Relaxed structures from a DFT study of N on O's site in amorphous In-Ga-Zn oxide (In:Ga:Zn = 4:1:1)

They can include metastable forms and reference structures, such as a clean host or a free molecule. Learned potentials proposed many of the starting structures, and made any amorphous part.

A periodic cell (Ga12In48NO101Zn12, charge -1), relaxed in HSE06:
174
Lattice="13.2307 0 0 0 13.2307 0 0 0 13.2307" pbc="T T T"
O 5.49 4.117 0.042
O 6.134 7.09 0.079
Ga 2.562 9.979 0.176
In 8.042 0.266 0.293
O 10.974 4.654 0.255
O 0.763 9.715 0.329
O 6.35 12.328 0.332
In 7.269 8.761 0.429
Ga 10.942 2.876 0.479
O 3.416 2.112 0.559
In 9.392 5.986 0.633
In 4.517 5.901 0.863
Ga 12.724 8.323 0.868
In 12.882 11.355 0.954
O 11.485 9.746 1.111
O 8.689 10.099 1.143
In 7.142 3.681 1.179
O 1.046 12.958 1.229
O 11.159 7.088 1.415
O 11.395 12.805 1.415
In 1.889 3.461 1.47
O 3.724 13 1.622
O 3.369 10.419 1.748
Zn 5.119 11.64 1.68
O 0.363 5.112 1.881
Ga 4.493 1.37 1.967
O 8.381 7.42 1.972
In 12.769 1.069 2.111
O 8.781 4.437 2.137
O 6.151 9.857 2.09
O 6.239 1.983 2.165
O 3.228 4.797 2.21
O 3.618 7.336 2.207
O 11.087 2.418 2.259
In 10.019 8.767 2.294
Zn 1.915 6.406 2.434
O 0.429 7.735 2.431
O 8.426 13.065 2.422
O 6.02 5.169 2.535
Zn 2.226 11.831 2.597
In 4.485 8.986 2.947
In 7.628 11.059 2.923
O 0.906 2.383 2.979
O 0.385 10.848 3.098
In 12.105 6.237 3.165
In 10.337 12.437 3.16
O 3.762 2.252 3.384
O 5.895 12.567 3.351
In 7.408 6.456 3.5
O 9.625 10.474 3.642
In 10.034 3.538 3.664
In 4.753 4.034 3.724
In 7.135 1.048 3.903
O 11.388 8.227 3.882
O 12.102 0.123 3.992
In 0.084 9.047 4.039
O 10.497 5.436 4.239
O 1.913 12.699 4.28
O 5.896 7.874 4.366
O 3.876 10.216 4.484
In 2.401 1.368 4.566
O 8.574 2.436 4.623
Zn 0.124 3.568 4.641
O 0.198 5.545 4.716
O 8.612 7.834 4.901
O 5.973 2.722 5.024
O 6.979 10.781 5.043
In 0.141 11.946 4.965
O 9.599 12.943 5.072
O 3.961 5.186 5.195
O 7.594 5.273 5.176
O 1.501 8.064 5.236
In 5.107 11.866 5.161
O 11.575 2.895 5.329
Zn 4.585 6.9 5.257
In 10.361 9.234 5.427
O 12.283 10.202 5.642
O 1.347 2.575 5.737
In 11.16 0.865 5.786
Ga 7.566 3.54 5.776
O 6.703 0.142 5.941
O 3.87 0.289 5.938
In 7.146 8.903 5.874
In 9.388 6.12 6.021
Ga 0.901 6.512 6.114
In 2.89 9.432 6.132
In 8.295 12.048 6.353
O 1.523 10.929 6.646
O 10.671 7.573 6.703
O 8.935 10.053 6.739
In 5.338 1.634 6.767
O 3.82 7.725 6.816
O 12.562 12.829 6.779
O 9.396 4.222 6.97
Zn 3.628 4.817 7.013
O 4.405 10.91 7.001
O 1.637 5.1 7.179
In 11.235 3.388 7.448
In 2.798 12.391 7.391
O 3.86 2.957 7.527
O 6.942 3.369 7.535
Zn 12.892 10.803 7.535
O 10.273 1.494 7.571
In 1.693 2.825 7.731
O 0.309 7.211 7.754
O 6.423 8.665 7.839
O 8.195 6.256 8.057
O 12.889 2.401 8.267
O 1.972 0.817 8.367
In 11.677 7.741 8.413
O 8.92 12.235 8.385
O 12.076 5.107 8.495
Ga 8.2 4.445 8.552
In 4.748 7.345 8.633
Zn 9.56 10.352 8.605
In 12.99 0.418 8.728
O 11.532 9.854 8.677
O 5.341 1.002 8.769
O 4.334 5.358 8.759
Ga 0.706 5.534 8.774
In 5.076 10.548 8.905
Ga 9.738 0.561 9.05
Zn 5.379 3.506 8.992
Ga 7.634 7.716 8.971
O 0.331 11.763 9.25
O 3.429 11.943 9.381
Zn 6.883 0.16 9.538
O 1.527 3.828 9.624
O 8.905 8.816 9.624
O 9.652 4.029 9.803
O 4.12 8.946 9.774
In 3.49 0.934 9.907
O 8.351 1.267 10.013
O 11.278 0.353 10.053
O 6.98 4.116 10.099
Ga 11.144 5.051 10.123
O 1.612 6.363 10.136
O 6.312 11.643 10.077
O 10.963 6.921 10.227
O 6.361 7.169 10.185
Zn 2.03 11.076 10.363
O 4.158 2.946 10.534
O 0.874 9.562 10.481
In 3.105 4.87 10.615
In 12.337 10.634 10.593
Ga 9.861 8.182 11.102
O 12.37 4.319 11.228
O 1.711 1.072 11.254
In 0.557 2.783 11.332
In 8.444 2.959 11.313
In 1.406 7.889 11.425
O 10.756 9.695 11.529
O 4.431 0.394 11.748
In 6.397 5.522 11.663
In 4.828 8.075 11.67
N 4.26 6.012 11.859
In 5.311 11.675 11.922
In 11.157 0.295 12.207
O 2.974 11.391 12.23
O 12.478 11.939 12.182
In 5.012 2.349 12.331
O 5.865 9.717 12.325
O 8.893 7.603 12.502
O 9.425 12.398 12.495
O 8.13 4.702 12.626
O 2.988 8.433 12.591
O 9.729 1.919 12.724
O 7.073 1.971 12.705
O 1.447 4.058 12.734
O 13.144 7.228 12.668
In 2.546 0.183 13.009
O 12.458 1.909 13.045
Zn 10.011 10.654 13.035
In 12.919 5.248 13.101
